Relaxed structures from a DFT study of the etch step (*NH)2(*O)SiF + HF(g) + H2O(g) → (*NH)2SiF2 + *OH + H2O(g) (HF breaking the Si-O back bond, with H2O as the proton's relay) on amorphous Si2N2O with 1.7 NH2, 3.4 OH and 3.4 NH per nm²

They can include metastable forms, forms that only their symmetry keeps from distorting, and reference structures, such as a clean host or a free molecule. Many lattices were held, and may come from another functional. Learned potentials proposed many of the starting structures, and made any amorphous part.

A slab (2 F, 26 H, 38 N, 18 O and 35 Si atoms), relaxed in r2SCAN+rVV10 with the first 43 atoms held:
119
Lattice="10.922 0 0 0.0679 10.7905 0 0 0 25" pbc="T T F"
H 0.708 9.594 6
H 10.115 7.177 6.79
N 0.896 10.101 6.853
H 7.609 5.787 6.981
H 4.85 7.588 7.139
H 3.106 3.447 7.18
H 0.412 4.178 7.151
H 6.426 8.573 7.28
H 3.903 5.499 7.486
H 7.761 3.693 7.649
O 9.733 1.228 7.785
H 4.053 0.94 7.923
N 7.094 8.241 7.956
Si 10.594 10.637 7.956
N 2.712 3.195 8.079
Si 4.576 6.609 8.206
Si 7.427 6.565 8.23
Si 10.137 7.73 8.165
N 9.49 9.339 8.226
N 7.232 0.273 8.261
Si 1.631 9.395 8.302
H 3.095 9.39 8.338
N 7.762 3.069 8.437
Si 1.142 3.917 8.402
H 6.286 0.528 8.525
Si 8.35 1.501 8.583
N 0.922 7.84 8.628
Si 3.59 1.934 8.909
Si 7.85 9.495 8.861
N 6.018 6.035 9.082
N 8.939 6.819 9.06
N 0.775 10.541 9.269
N 3.588 7.161 9.469
O 0.424 2.97 9.571
N 1.164 5.246 9.554
Si 1.85 6.815 9.665
O 4.874 2.335 9.835
O 2.588 1.441 10.069
Si 8.107 3.356 10.133
N 8.503 1.684 10.305
N 9.365 4.446 10.44
Si 9.002 6.091 10.548
Si 0.161 4.258 10.594
Si 1.46 0.437 10.607
N 7.652 9.661 10.611
Si 6.165 5.469 10.731
N 6.687 3.831 10.957
Si 3.833 7.175 11.189
Si 7.758 0.544 11.26
Si 5.556 2.574 11.297
O 10.338 6.614 11.284
N 2.102 7.258 11.347
O 2.456 10.037 11.274
N 7.525 6.32 11.392
O 4.8 5.895 11.502
N 0.429 1.038 11.88
N 6.26 1.114 11.981
Si 1.815 8.782 12.073
N 0.144 9.112 12.086
O 4.383 8.365 12.155
O 4.565 3.386 12.275
N 0.434 4.015 12.313
Si 7.962 9.21 12.315
Si 10.436 7.639 12.549
N 8.796 10.729 12.536
Si 10.463 10.617 12.678
Si 0.843 2.412 12.855
Si 8.021 6.423 13.031
N 8.84 7.925 12.983
N 2.452 2.213 13.322
N 6.636 9.321 13.411
Si 5.924 0.174 13.47
Si 3.685 3.355 13.61
N 8.996 5.149 13.717
Si 10.75 5.064 13.686
N 0.375 6.726 13.689
N 2.307 8.669 13.728
Si 3.983 8.956 13.68
N 4.313 10.656 13.775
O 10.897 2.157 14.247
O 3.176 4.789 14.157
N 6.921 6.458 14.319
O 10.709 10.489 14.316
Si 3.254 1.119 14.418
O 6.622 0.982 14.721
O 6.758 3.698 14.699
Si 6.439 8.093 14.698
N 4.395 2.384 14.831
Si 1.366 7.661 14.776
Si 7.712 4.99 14.927
N 4.776 8.169 14.964
N 0.581 4.562 15.147
Si 0.338 0.903 15.229
Si 6.025 2.38 15.336
H 4.287 7.374 15.375
H 10.889 9.202 15.391
N 2.012 0.677 15.515
H 0.323 3.652 15.498
Si 2.21 5.009 15.468
N 2.319 6.666 15.792
O 0.449 8.488 15.847
O 7.262 8.584 16.048
H 8.22 8.619 15.951
H 2.214 0.001 16.245
N 8.329 4.968 16.529
H 9.542 1.021 16.637
H 9.323 5.162 16.607
O 10.505 1.018 16.656
F 2.642 4.13 16.708
F 5.165 5.313 16.742
H 2.249 6.928 16.769
N 6.368 2.384 17.011
H 8.101 4.111 17.03
H 5.694 5.922 17.322
H 6.283 1.499 17.494
H 5.873 3.101 17.532
H 6.796 7.548 17.571
H 7.441 6.165 17.65
O 6.706 6.699 18.041

A slab (2 F, 26 H, 38 N, 18 O and 35 Si atoms), relaxed in r2SCAN+rVV10 with the first 43 atoms held:
119
Lattice="10.922 0 0 0.0679 10.7905 0 0 0 25" pbc="T T F"
H 0.708 9.594 6
H 10.115 7.177 6.79
N 0.896 10.101 6.853
H 7.609 5.787 6.981
H 4.85 7.588 7.139
H 3.106 3.447 7.18
H 0.412 4.178 7.151
H 6.426 8.573 7.28
H 3.903 5.499 7.486
H 7.761 3.693 7.649
O 9.733 1.228 7.785
H 4.053 0.94 7.923
N 7.094 8.241 7.956
Si 10.594 10.637 7.956
N 2.712 3.195 8.079
Si 4.576 6.609 8.206
Si 7.427 6.565 8.23
Si 10.137 7.73 8.165
N 9.49 9.339 8.226
N 7.232 0.273 8.261
Si 1.631 9.395 8.302
H 3.095 9.39 8.338
N 7.762 3.069 8.437
Si 1.142 3.917 8.402
H 6.286 0.528 8.525
Si 8.35 1.501 8.583
N 0.922 7.84 8.628
Si 3.59 1.934 8.909
Si 7.85 9.495 8.861
N 6.018 6.035 9.082
N 8.939 6.819 9.06
N 0.775 10.541 9.269
N 3.588 7.161 9.469
O 0.424 2.97 9.571
N 1.164 5.246 9.554
Si 1.85 6.815 9.665
O 4.874 2.335 9.835
O 2.588 1.441 10.069
Si 8.107 3.356 10.133
N 8.503 1.684 10.305
N 9.365 4.446 10.44
Si 9.002 6.091 10.548
Si 0.161 4.258 10.594
Si 1.465 0.431 10.615
N 7.664 9.66 10.609
Si 6.16 5.458 10.719
N 6.69 3.826 10.954
Si 3.829 7.159 11.199
Si 7.774 0.539 11.257
Si 5.574 2.554 11.282
O 10.326 6.622 11.295
O 2.444 10.019 11.292
N 7.513 6.323 11.365
N 2.096 7.242 11.35
O 4.798 5.879 11.483
N 0.457 1.036 11.91
N 6.268 1.095 11.95
Si 1.81 8.755 12.089
N 0.143 9.099 12.126
O 4.372 8.351 12.177
O 4.586 3.293 12.281
N 0.378 4.023 12.345
Si 7.955 9.223 12.312
N 8.81 10.73 12.536
Si 10.403 7.634 12.571
Si 10.475 10.616 12.704
Si 0.837 2.434 12.88
Si 7.956 6.438 13.007
N 8.805 7.927 12.985
Si 5.894 0.194 13.435
N 2.439 2.317 13.384
N 6.616 9.357 13.391
Si 3.711 3.441 13.614
Si 10.649 5.059 13.717
N 8.898 5.169 13.734
N 0.313 6.7 13.717
Si 3.97 8.975 13.695
O 3.46 5.007 13.813
N 2.309 8.608 13.751
N 4.28 10.696 13.775
O 10.877 2.143 14.255
N 6.813 6.505 14.252
O 10.705 10.479 14.348
Si 3.243 1.19 14.442
H 3.069 5.428 14.61
O 6.586 1.012 14.678
Si 6.443 8.155 14.693
O 6.755 3.725 14.794
Si 1.348 7.593 14.771
N 4.372 2.467 14.891
Si 7.6 5.099 14.95
N 4.774 8.233 15.005
Si 0.331 0.904 15.249
N 0.248 4.521 15.268
H 4.431 7.33 15.323
Si 6.018 2.381 15.357
H 10.944 9.185 15.405
N 2.007 0.688 15.522
H 10.812 3.602 15.501
N 2.176 6.441 15.766
H 8.249 8.796 15.833
O 0.485 8.455 15.857
O 7.329 8.572 16.008
H 2.288 10.759 16.206
Si 1.276 5.154 16.435
H 2.854 6.82 16.425
N 7.878 5.307 16.619
H 9.533 1.028 16.666
O 10.497 1.04 16.674
H 4.465 4.818 16.817
F 2.309 4.056 16.948
O 4.825 5.707 16.921
H 8.355 6.147 16.925
N 6.418 2.246 17.013
H 5.791 5.601 16.999
H 8.206 4.506 17.144
H 6.261 1.345 17.447
H 6.148 2.979 17.654
F 0.496 5.553 17.757

A slab (2 F, 26 H, 38 N, 18 O and 35 Si atoms), relaxed in r2SCAN+rVV10 with the first 43 atoms held:
119
Lattice="10.922 0 0 0.0679 10.7905 0 0 0 25" pbc="T T F"
H 0.708 9.594 6
H 10.115 7.177 6.79
N 0.896 10.101 6.853
H 7.609 5.787 6.981
H 4.85 7.588 7.139
H 3.106 3.447 7.18
H 0.412 4.178 7.151
H 6.426 8.573 7.28
H 3.903 5.499 7.486
H 7.761 3.693 7.649
O 9.733 1.228 7.785
H 4.053 0.94 7.923
N 7.094 8.241 7.956
Si 10.594 10.637 7.956
N 2.712 3.195 8.079
Si 4.576 6.609 8.206
Si 7.427 6.565 8.23
Si 10.137 7.73 8.165
N 9.49 9.339 8.226
N 7.232 0.273 8.261
Si 1.631 9.395 8.302
H 3.095 9.39 8.338
N 7.762 3.069 8.437
Si 1.142 3.917 8.402
H 6.286 0.528 8.525
Si 8.35 1.501 8.583
N 0.922 7.84 8.628
Si 3.59 1.934 8.909
Si 7.85 9.495 8.861
N 6.018 6.035 9.082
N 8.939 6.819 9.06
N 0.775 10.541 9.269
N 3.588 7.161 9.469
O 0.424 2.97 9.571
N 1.164 5.246 9.554
Si 1.85 6.815 9.665
O 4.874 2.335 9.835
O 2.588 1.441 10.069
Si 8.107 3.356 10.133
N 8.503 1.684 10.305
N 9.365 4.446 10.44
Si 9.002 6.091 10.548
Si 0.161 4.258 10.594
Si 1.459 0.439 10.607
N 7.65 9.665 10.61
Si 6.165 5.469 10.732
N 6.687 3.831 10.955
Si 3.833 7.175 11.186
Si 7.761 0.546 11.263
Si 5.558 2.577 11.294
O 10.341 6.607 11.286
N 2.101 7.256 11.346
O 2.456 10.036 11.269
N 7.524 6.315 11.398
O 4.8 5.896 11.502
N 0.429 1.038 11.881
N 6.265 1.123 11.991
O 4.387 8.373 12.137
Si 1.811 8.782 12.066
N 0.14 9.111 12.072
O 4.563 3.389 12.266
N 0.435 4.015 12.314
Si 7.964 9.211 12.311
Si 10.434 7.641 12.546
N 8.797 10.73 12.537
Si 10.465 10.614 12.68
Si 0.841 2.411 12.86
Si 8.024 6.422 13.039
N 8.837 7.924 12.968
N 2.453 2.215 13.323
N 6.634 9.326 13.402
Si 5.919 0.174 13.464
Si 3.689 3.353 13.603
N 9.003 5.146 13.715
Si 10.757 5.07 13.686
N 0.371 6.738 13.697
N 2.307 8.672 13.718
Si 3.982 8.955 13.663
N 4.312 10.654 13.765
O 3.192 4.791 14.147
O 10.905 2.146 14.256
N 6.938 6.456 14.345
O 10.714 10.472 14.312
Si 3.256 1.115 14.411
O 6.783 3.686 14.716
Si 6.446 8.092 14.685
O 6.615 0.949 14.753
N 4.408 2.376 14.814
Si 1.373 7.67 14.777
Si 7.737 4.983 14.938
N 4.777 8.156 14.933
N 0.596 4.563 15.142
Si 0.345 0.877 15.227
Si 6.03 2.374 15.343
H 4.279 7.374 15.358
N 2.022 0.66 15.508
H 0.35 3.641 15.474
Si 2.224 5.015 15.456
H 10.792 9.101 15.505
N 2.342 6.67 15.78
O 0.5 8.478 15.896
O 7.343 8.608 15.98
H 7.463 9.566 15.983
H 2.292 10.751 16.216
N 8.383 4.955 16.526
H 9.376 5.158 16.586
O 10.526 0.998 16.662
H 9.567 1.075 16.656
F 2.674 4.135 16.69
F 5.249 5.316 16.836
H 2.247 6.921 16.758
N 6.351 2.402 17.022
H 8.162 4.111 17.049
H 5.797 5.968 17.349
H 5.921 3.199 17.487
H 6.945 7.615 17.502
H 6.142 1.566 17.551
H 7.557 6.219 17.621
O 6.832 6.779 17.992

A slab (2 F, 26 H, 38 N, 18 O and 35 Si atoms), relaxed in r2SCAN+rVV10 with the first 43 atoms held:
119
Lattice="10.922 0 0 0.0679 10.7905 0 0 0 25" pbc="T T F"
H 0.708 9.594 6
H 10.115 7.177 6.79
N 0.896 10.101 6.853
H 7.609 5.787 6.981
H 4.85 7.588 7.139
H 3.106 3.447 7.18
H 0.412 4.178 7.151
H 6.426 8.573 7.28
H 3.903 5.499 7.486
H 7.761 3.693 7.649
O 9.733 1.228 7.785
H 4.053 0.94 7.923
N 7.094 8.241 7.956
Si 10.594 10.637 7.956
N 2.712 3.195 8.079
Si 4.576 6.609 8.206
Si 7.427 6.565 8.23
Si 10.137 7.73 8.165
N 9.49 9.339 8.226
N 7.232 0.273 8.261
Si 1.631 9.395 8.302
H 3.095 9.39 8.338
N 7.762 3.069 8.437
Si 1.142 3.917 8.402
H 6.286 0.528 8.525
Si 8.35 1.501 8.583
N 0.922 7.84 8.628
Si 3.59 1.934 8.909
Si 7.85 9.495 8.861
N 6.018 6.035 9.082
N 8.939 6.819 9.06
N 0.775 10.541 9.269
N 3.588 7.161 9.469
O 0.424 2.97 9.571
N 1.164 5.246 9.554
Si 1.85 6.815 9.665
O 4.874 2.335 9.835
O 2.588 1.441 10.069
Si 8.107 3.356 10.133
N 8.503 1.684 10.305
N 9.365 4.446 10.44
Si 9.002 6.091 10.548
Si 0.161 4.258 10.594
Si 1.458 0.44 10.607
N 7.652 9.658 10.61
Si 6.162 5.465 10.729
N 6.687 3.828 10.955
Si 3.829 7.173 11.189
Si 7.764 0.539 11.257
Si 5.563 2.568 11.291
O 10.335 6.603 11.297
N 2.098 7.254 11.348
O 2.449 10.03 11.26
N 7.525 6.307 11.388
O 4.796 5.891 11.498
N 0.437 1.042 11.889
N 6.264 1.111 11.972
O 4.378 8.368 12.148
Si 1.8 8.782 12.064
N 0.128 9.108 12.071
O 4.584 3.374 12.284
N 0.419 4.021 12.325
Si 7.96 9.207 12.316
N 8.796 10.727 12.535
Si 10.424 7.64 12.557
Si 10.464 10.616 12.679
Si 0.841 2.42 12.871
Si 8.006 6.413 13.028
N 8.824 7.913 12.976
N 2.454 2.236 13.344
Si 5.911 0.166 13.443
N 6.624 9.32 13.398
Si 3.705 3.356 13.615
Si 10.745 5.074 13.716
N 0.362 6.742 13.712
N 2.288 8.697 13.717
Si 3.964 8.977 13.661
N 4.299 10.678 13.741
N 8.98 5.155 13.778
O 3.231 4.808 14.144
O 10.904 2.152 14.265
N 6.845 6.442 14.262
O 10.715 10.48 14.308
Si 3.254 1.127 14.424
O 6.618 0.943 14.713
Si 6.428 8.087 14.681
N 4.416 2.387 14.847
O 6.812 3.676 14.847
Si 1.354 7.7 14.788
Si 7.665 5.056 14.965
N 4.769 8.226 14.95
N 0.635 4.556 15.144
Si 0.34 0.879 15.232
Si 6.046 2.326 15.374
Si 2.24 5.065 15.431
N 2.02 0.671 15.521
H 0.393 3.644 15.5
H 4.245 7.521 15.463
H 10.75 9.112 15.504
N 2.344 6.706 15.756
O 0.469 8.503 15.896
O 7.383 8.389 15.982
H 2.288 10.765 16.233
H 7.307 9.272 16.355
N 7.949 5.319 16.632
H 9.551 1.014 16.652
O 10.513 0.995 16.662
F 2.808 4.243 16.678
H 2.489 7.001 16.721
H 8.363 6.217 16.864
N 6.387 2.204 17.041
H 8.396 4.579 17.161
H 4.728 4.726 17.182
H 6.19 5.338 17.306
H 6.099 1.357 17.514
H 6.194 2.995 17.644
O 5.307 5.258 17.746
H 4.518 6.56 18.007
F 3.938 7.333 18.092

A slab (2 F, 26 H, 38 N, 18 O and 35 Si atoms), relaxed in r2SCAN+rVV10 with the first 43 atoms held:
119
Lattice="10.922 0 0 0.0679 10.7905 0 0 0 25" pbc="T T F"
H 0.708 9.594 6
H 10.115 7.177 6.79
N 0.896 10.101 6.853
H 7.609 5.787 6.981
H 4.85 7.588 7.139
H 3.106 3.447 7.18
H 0.412 4.178 7.151
H 6.426 8.573 7.28
H 3.903 5.499 7.486
H 7.761 3.693 7.649
O 9.733 1.228 7.785
H 4.053 0.94 7.923
N 7.094 8.241 7.956
Si 10.594 10.637 7.956
N 2.712 3.195 8.079
Si 4.576 6.609 8.206
Si 7.427 6.565 8.23
Si 10.137 7.73 8.165
N 9.49 9.339 8.226
N 7.232 0.273 8.261
Si 1.631 9.395 8.302
H 3.095 9.39 8.338
N 7.762 3.069 8.437
Si 1.142 3.917 8.402
H 6.286 0.528 8.525
Si 8.35 1.501 8.583
N 0.922 7.84 8.628
Si 3.59 1.934 8.909
Si 7.85 9.495 8.861
N 6.018 6.035 9.082
N 8.939 6.819 9.06
N 0.775 10.541 9.269
N 3.588 7.161 9.469
O 0.424 2.97 9.571
N 1.164 5.246 9.554
Si 1.85 6.815 9.665
O 4.874 2.335 9.835
O 2.588 1.441 10.069
Si 8.107 3.356 10.133
N 8.503 1.684 10.305
N 9.365 4.446 10.44
Si 9.002 6.091 10.548
Si 0.161 4.258 10.594
Si 1.459 0.438 10.608
N 7.656 9.653 10.607
Si 6.163 5.466 10.73
N 6.688 3.829 10.956
Si 3.829 7.173 11.191
Si 7.762 0.536 11.253
Si 5.563 2.567 11.291
O 10.332 6.611 11.296
N 2.097 7.255 11.348
O 2.449 10.029 11.264
N 7.526 6.311 11.39
O 4.796 5.89 11.498
N 0.438 1.04 11.89
N 6.258 1.102 11.958
Si 1.806 8.781 12.072
N 0.133 9.108 12.091
O 4.375 8.364 12.155
O 4.588 3.37 12.29
N 0.419 4.019 12.322
Si 7.96 9.203 12.311
N 8.796 10.723 12.53
Si 10.428 7.635 12.563
Si 10.463 10.619 12.681
Si 0.845 2.42 12.867
Si 8.005 6.413 13.032
N 8.828 7.915 12.993
N 2.457 2.228 13.342
Si 5.913 0.164 13.438
N 6.623 9.317 13.388
Si 3.707 3.35 13.621
Si 10.74 5.064 13.715
N 0.369 6.726 13.706
N 2.293 8.688 13.726
Si 3.969 8.969 13.675
N 8.975 5.154 13.782
N 4.303 10.671 13.753
O 3.224 4.799 14.15
O 10.899 2.162 14.256
N 6.846 6.451 14.265
O 10.7 10.501 14.32
Si 3.255 1.122 14.432
O 6.637 0.964 14.674
Si 6.432 8.105 14.691
O 6.782 3.687 14.822
Si 1.355 7.684 14.788
N 4.412 2.382 14.857
Si 7.649 5.053 14.962
N 4.774 8.213 14.965
N 0.625 4.551 15.146
Si 0.335 0.906 15.239
Si 6.051 2.321 15.362
Si 2.231 5.052 15.438
H 4.259 7.477 15.442
H 10.865 9.215 15.388
N 2.011 0.681 15.526
H 0.364 3.656 15.531
N 2.329 6.693 15.767
O 0.429 8.507 15.848
H 8.236 8.723 15.852
O 7.31 8.518 16.014
H 2.213 0.02 16.27
N 7.923 5.268 16.637
H 9.545 1.021 16.668
O 10.508 1.026 16.666
F 2.79 4.222 16.681
H 2.52 6.992 16.724
H 8.375 6.129 16.925
N 6.422 2.176 17.019
H 8.301 4.483 17.155
H 4.696 4.666 17.184
H 6.151 5.289 17.312
H 6.287 1.263 17.435
H 6.132 2.893 17.672
O 5.273 5.194 17.754
H 4.452 6.476 18.044
F 3.844 7.224 18.141

A slab (2 F, 26 H, 38 N, 18 O and 35 Si atoms), relaxed in r2SCAN+rVV10 with the first 43 atoms held:
119
Lattice="10.922 0 0 0.0679 10.7905 0 0 0 25" pbc="T T F"
H 0.708 9.594 6
H 10.115 7.177 6.79
N 0.896 10.101 6.853
H 7.609 5.787 6.981
H 4.85 7.588 7.139
H 3.106 3.447 7.18
H 0.412 4.178 7.151
H 6.426 8.573 7.28
H 3.903 5.499 7.486
H 7.761 3.693 7.649
O 9.733 1.228 7.785
H 4.053 0.94 7.923
N 7.094 8.241 7.956
Si 10.594 10.637 7.956
N 2.712 3.195 8.079
Si 4.576 6.609 8.206
Si 7.427 6.565 8.23
Si 10.137 7.73 8.165
N 9.49 9.339 8.226
N 7.232 0.273 8.261
Si 1.631 9.395 8.302
H 3.095 9.39 8.338
N 7.762 3.069 8.437
Si 1.142 3.917 8.402
H 6.286 0.528 8.525
Si 8.35 1.501 8.583
N 0.922 7.84 8.628
Si 3.59 1.934 8.909
Si 7.85 9.495 8.861
N 6.018 6.035 9.082
N 8.939 6.819 9.06
N 0.775 10.541 9.269
N 3.588 7.161 9.469
O 0.424 2.97 9.571
N 1.164 5.246 9.554
Si 1.85 6.815 9.665
O 4.874 2.335 9.835
O 2.588 1.441 10.069
Si 8.107 3.356 10.133
N 8.503 1.684 10.305
N 9.365 4.446 10.44
Si 9.002 6.091 10.548
Si 0.161 4.258 10.594
Si 1.459 0.438 10.608
N 7.655 9.654 10.607
Si 6.163 5.466 10.73
N 6.688 3.829 10.957
Si 3.829 7.172 11.19
Si 7.762 0.536 11.253
Si 5.563 2.567 11.291
O 10.331 6.611 11.296
N 2.097 7.255 11.348
O 2.45 10.029 11.265
N 7.526 6.312 11.39
O 4.796 5.89 11.498
N 0.437 1.04 11.889
N 6.258 1.103 11.958
Si 1.806 8.781 12.071
N 0.134 9.108 12.091
O 4.376 8.363 12.155
O 4.586 3.37 12.289
N 0.419 4.02 12.322
Si 7.96 9.203 12.311
N 8.796 10.723 12.53
Si 10.428 7.635 12.563
Si 10.463 10.619 12.682
Si 0.844 2.42 12.867
Si 8.005 6.414 13.031
N 8.828 7.916 12.993
N 2.456 2.229 13.343
Si 5.913 0.165 13.438
N 6.623 9.317 13.388
Si 3.705 3.35 13.621
Si 10.74 5.064 13.716
N 0.37 6.726 13.706
N 2.295 8.686 13.725
Si 3.971 8.969 13.675
N 8.976 5.155 13.781
N 4.302 10.671 13.753
O 3.224 4.8 14.152
O 10.897 2.163 14.255
N 6.847 6.451 14.265
O 10.698 10.5 14.321
Si 3.254 1.122 14.431
O 6.635 0.965 14.675
Si 6.433 8.105 14.691
O 6.779 3.689 14.816
Si 1.357 7.684 14.788
N 4.411 2.383 14.857
Si 7.649 5.052 14.96
N 4.774 8.212 14.965
N 0.625 4.551 15.146
Si 0.333 0.907 15.238
Si 6.05 2.323 15.361
Si 2.23 5.052 15.44
H 4.256 7.472 15.435
H 10.865 9.213 15.388
N 2.01 0.68 15.524
H 0.363 3.658 15.535
N 2.331 6.694 15.77
O 0.43 8.506 15.847
H 8.236 8.729 15.852
O 7.311 8.517 16.013
H 2.212 0.017 16.267
N 7.927 5.26 16.635
H 9.544 1.029 16.667
O 10.507 1.028 16.666
F 2.786 4.223 16.685
H 2.502 6.989 16.732
H 8.398 6.11 16.926
N 6.424 2.184 17.018
H 8.292 4.465 17.149
H 4.696 4.675 17.187
H 6.143 5.306 17.318
H 6.292 1.274 17.44
H 6.138 2.904 17.668
O 5.267 5.204 17.76
H 4.415 6.465 18.082
F 3.785 7.189 18.201

A slab (2 F, 24 H, 38 N, 17 O and 35 Si atoms), relaxed in r2SCAN+rVV10 with the first 43 atoms held:
116
Lattice="10.922 0 0 0.0679 10.7905 0 0 0 25" pbc="T T F"
H 0.708 9.594 6
H 10.115 7.177 6.79
N 0.896 10.101 6.853
H 7.609 5.787 6.981
H 4.85 7.588 7.139
H 3.106 3.447 7.18
H 0.412 4.178 7.151
H 6.426 8.573 7.28
H 3.903 5.499 7.486
H 7.761 3.693 7.649
O 9.733 1.228 7.785
H 4.053 0.94 7.923
N 7.094 8.241 7.956
Si 10.594 10.637 7.956
N 2.712 3.195 8.079
Si 4.576 6.609 8.206
Si 7.427 6.565 8.23
Si 10.137 7.73 8.165
N 9.49 9.339 8.226
N 7.232 0.273 8.261
Si 1.631 9.395 8.302
H 3.095 9.39 8.338
N 7.762 3.069 8.437
Si 1.142 3.917 8.402
H 6.286 0.528 8.525
Si 8.35 1.501 8.583
N 0.922 7.84 8.628
Si 3.59 1.934 8.909
Si 7.85 9.495 8.861
N 6.018 6.035 9.082
N 8.939 6.819 9.06
N 0.775 10.541 9.269
N 3.588 7.161 9.469
O 0.424 2.97 9.571
N 1.164 5.246 9.554
Si 1.85 6.815 9.665
O 4.874 2.335 9.835
O 2.588 1.441 10.069
Si 8.107 3.356 10.133
N 8.503 1.684 10.305
N 9.365 4.446 10.44
Si 9.002 6.091 10.548
Si 0.161 4.258 10.594
Si 1.464 0.434 10.613
N 7.661 9.659 10.611
Si 6.163 5.46 10.722
N 6.69 3.826 10.953
Si 3.832 7.164 11.194
Si 7.772 0.538 11.256
Si 5.574 2.555 11.283
O 10.329 6.623 11.289
N 2.098 7.245 11.348
O 2.447 10.023 11.287
N 7.514 6.323 11.375
O 4.8 5.884 11.486
N 0.455 1.038 11.906
N 6.268 1.096 11.954
Si 1.808 8.76 12.079
N 0.142 9.102 12.118
O 4.379 8.364 12.158
O 4.584 3.302 12.277
N 0.39 4.025 12.339
Si 7.955 9.221 12.317
N 8.809 10.732 12.535
Si 10.406 7.636 12.563
Si 10.473 10.618 12.701
Si 0.84 2.433 12.876
Si 7.965 6.433 13.02
N 8.81 7.926 12.983
Si 5.909 0.2 13.448
N 2.442 2.311 13.376
N 6.623 9.357 13.404
Si 3.712 3.438 13.612
Si 10.666 5.06 13.708
N 8.918 5.162 13.722
N 0.325 6.704 13.707
N 2.315 8.618 13.737
Si 3.977 8.983 13.675
O 3.464 5.007 13.825
N 4.293 10.695 13.789
O 10.878 2.15 14.25
N 6.858 6.506 14.3
O 10.708 10.484 14.344
Si 3.245 1.19 14.443
H 3.064 5.405 14.627
O 6.602 1.035 14.678
Si 6.444 8.15 14.711
O 6.728 3.755 14.805
Si 1.356 7.604 14.754
N 4.371 2.464 14.885
Si 7.657 5.078 14.978
N 4.757 8.185 14.973
H 4.401 7.244 15.118
Si 0.331 0.911 15.244
N 0.29 4.527 15.252
Si 6.012 2.398 15.362
H 10.949 9.189 15.403
N 2.006 0.691 15.519
H 10.824 3.628 15.512
N 2.194 6.464 15.771
O 0.498 8.461 15.849
H 8.198 8.751 15.954
O 7.249 8.631 16.051
H 2.284 10.771 16.213
Si 1.258 5.196 16.447
H 2.774 6.93 16.466
N 8.097 5.164 16.599
H 9.535 1.049 16.662
O 10.499 1.046 16.67
N 6.392 2.254 17.024
H 8.754 5.837 16.963
F 2.247 4.119 17.06
H 8.052 4.326 17.162
H 6.322 1.323 17.415
H 5.978 2.916 17.667
F 0.421 5.676 17.708
